Relaxed structures from a DFT study of gaseous SiMe3(dmp); name: (3-dimethylaminopropyl)trimethylsilane

They can include metastable forms and fragments. An ion may have rearranged or come apart. Learned potentials proposed many of the starting structures.

The neutral form of SiMe3(dmp) (8 C, 21 H, 1 N and 1 Si atoms, singlet), relaxed in ωB97X-D3(BJ):
31
pbc="F F F"
Si 1.477 1.133 -1.122
C 1.733 2.226 0.382
H 0.818 2.794 0.616
H 2.544 2.952 0.209
H 2 1.634 1.272
C 3.048 0.163 -1.455
H 3.891 0.838 -1.674
H 3.332 -0.453 -0.586
H 2.924 -0.51 -2.319
C 1.077 2.204 -2.608
H 0.155 2.784 -2.44
H 0.927 1.59 -3.511
H 1.891 2.917 -2.817
C 0.049 -0.04 -0.806
C 0.28 -1.024 0.346
C -0.946 -1.872 0.691
N -2.132 -1.089 1.023
C -1.956 -0.292 2.224
C -3.303 -1.941 1.132
H -0.855 0.559 -0.6
H -0.172 -0.598 -1.734
H 1.101 -1.716 0.093
H 0.623 -0.485 1.245
H -1.2 -2.494 -0.184
H -0.689 -2.573 1.519
H -1.149 0.444 2.089
H -2.881 0.265 2.435
H -1.714 -0.91 3.118
H -3.456 -2.489 0.189
H -3.219 -2.687 1.954
H -4.197 -1.327 1.319

The cation of SiMe3(dmp) (8 C, 21 H, 1 N and 1 Si atoms, charge +1, doublet), relaxed in ωB97X-D3(BJ):
31
pbc="F F F"
Si -0.698 -1.093 0.837
C 0.401 -2.328 1.674
H 1.208 -1.882 2.272
H -0.237 -2.893 2.374
H 0.835 -3.06 0.977
C -1.843 -1.904 -0.373
H -1.326 -2.386 -1.216
H -2.37 -2.705 0.174
H -2.613 -1.224 -0.766
C -1.589 -0.013 2.048
H -2.137 0.82 1.583
H -2.34 -0.646 2.55
H -0.931 0.388 2.833
C 0.955 3.079 -1.34
C 0.294 1.908 -1.987
C -0.422 0.929 -1.053
N 0.445 0.06 -0.169
C 1.37 -0.771 -0.994
C 1.25 0.876 0.789
H 1.799 3.574 -1.827
H 0.453 3.61 -0.525
H -0.507 2.271 -2.664
H 0.99 1.376 -2.656
H -1.1 1.476 -0.382
H -1.029 0.239 -1.652
H 1.948 -1.429 -0.335
H 2.063 -0.121 -1.543
H 0.79 -1.375 -1.703
H 0.589 1.562 1.33
H 2.002 1.457 0.241
H 1.749 0.205 1.5

The neutral form of SiMe2(dmp) (7 C, 18 H, 1 N and 1 Si atoms, doublet), relaxed in ωB97X-D3(BJ):
27
pbc="F F F"
Si 0.538 1.27 0.546
C 0.772 2.964 1.366
H -0.021 3.17 2.103
H 1.74 3.027 1.887
H 0.744 3.766 0.607
C 1.927 1.087 -0.718
H 1.89 1.932 -1.428
H 1.86 0.155 -1.295
H 2.913 1.112 -0.226
C -1.134 1.356 -0.343
C -1.556 0.103 -1.117
C -1.523 -1.141 -0.232
N -0.157 -1.454 0.187
C -0.096 -2.117 1.479
C 0.569 -2.209 -0.821
H -1.907 1.608 0.405
H -1.083 2.226 -1.025
H -2.573 0.219 -1.53
H -0.891 -0.045 -1.985
H -2.117 -0.941 0.674
H -1.995 -2.008 -0.739
H -0.599 -3.107 1.474
H -0.567 -1.483 2.244
H 0.956 -2.266 1.767
H 0.514 -1.701 -1.795
H 0.164 -3.236 -0.947
H 1.63 -2.286 -0.539

The cation of SiMe2(dmp) (7 C, 18 H, 1 N and 1 Si atoms, charge +1, singlet), relaxed in ωB97X-D3(BJ):
27
pbc="F F F"
Si 0.739 -0.155 0.712
C 0.956 1.226 1.92
H 0.029 1.498 2.445
H 1.681 0.895 2.683
H 1.379 2.127 1.448
C 2.326 -0.656 -0.095
H 2.895 0.2 -0.488
H 2.188 -1.394 -0.899
H 2.953 -1.135 0.676
C -0.356 -1.594 1.18
C -1.494 -1.637 0.132
C -1.066 -0.86 -1.112
N -0.422 0.432 -0.676
C 0.274 1.093 -1.812
C -1.45 1.362 -0.124
H 0.245 -2.516 1.146
H -0.748 -1.516 2.205
H -1.743 -2.667 -0.163
H -2.42 -1.209 0.544
H -0.298 -1.416 -1.672
H -1.894 -0.631 -1.8
H -0.465 1.395 -2.569
H 0.993 0.398 -2.26
H 0.804 1.983 -1.447
H -1.907 0.93 0.774
H -2.226 1.534 -0.883
H -0.973 2.313 0.138

The anion of SiMe2(dmp) (7 C, 18 H, 1 N and 1 Si atoms, charge -1, singlet), relaxed in ωB97X-D3(BJ):
27
pbc="F F F"
Si 0.888 1.766 1.292
C 0.4 3.636 1.521
H -0.629 3.733 1.916
H 1.072 4.131 2.246
H 0.454 4.203 0.568
C 2.55 2.047 0.316
H 2.424 2.758 -0.527
H 2.943 1.099 -0.094
H 3.33 2.452 0.987
C -0.261 1.426 -0.257
C -0.139 0.027 -0.881
C -0.702 -1.052 0.039
N -0.472 -2.429 -0.413
C -0.773 -3.373 0.644
C -1.214 -2.754 -1.614
H -1.314 1.602 0.038
H -0.029 2.189 -1.028
H -0.649 -0.013 -1.863
H 0.923 -0.21 -1.072
H -0.223 -0.928 1.023
H -1.794 -0.877 0.194
H -1.847 -3.354 0.946
H -0.169 -3.141 1.534
H -0.532 -4.399 0.318
H -0.929 -2.082 -2.436
H -2.318 -2.67 -1.471
H -0.991 -3.788 -1.927
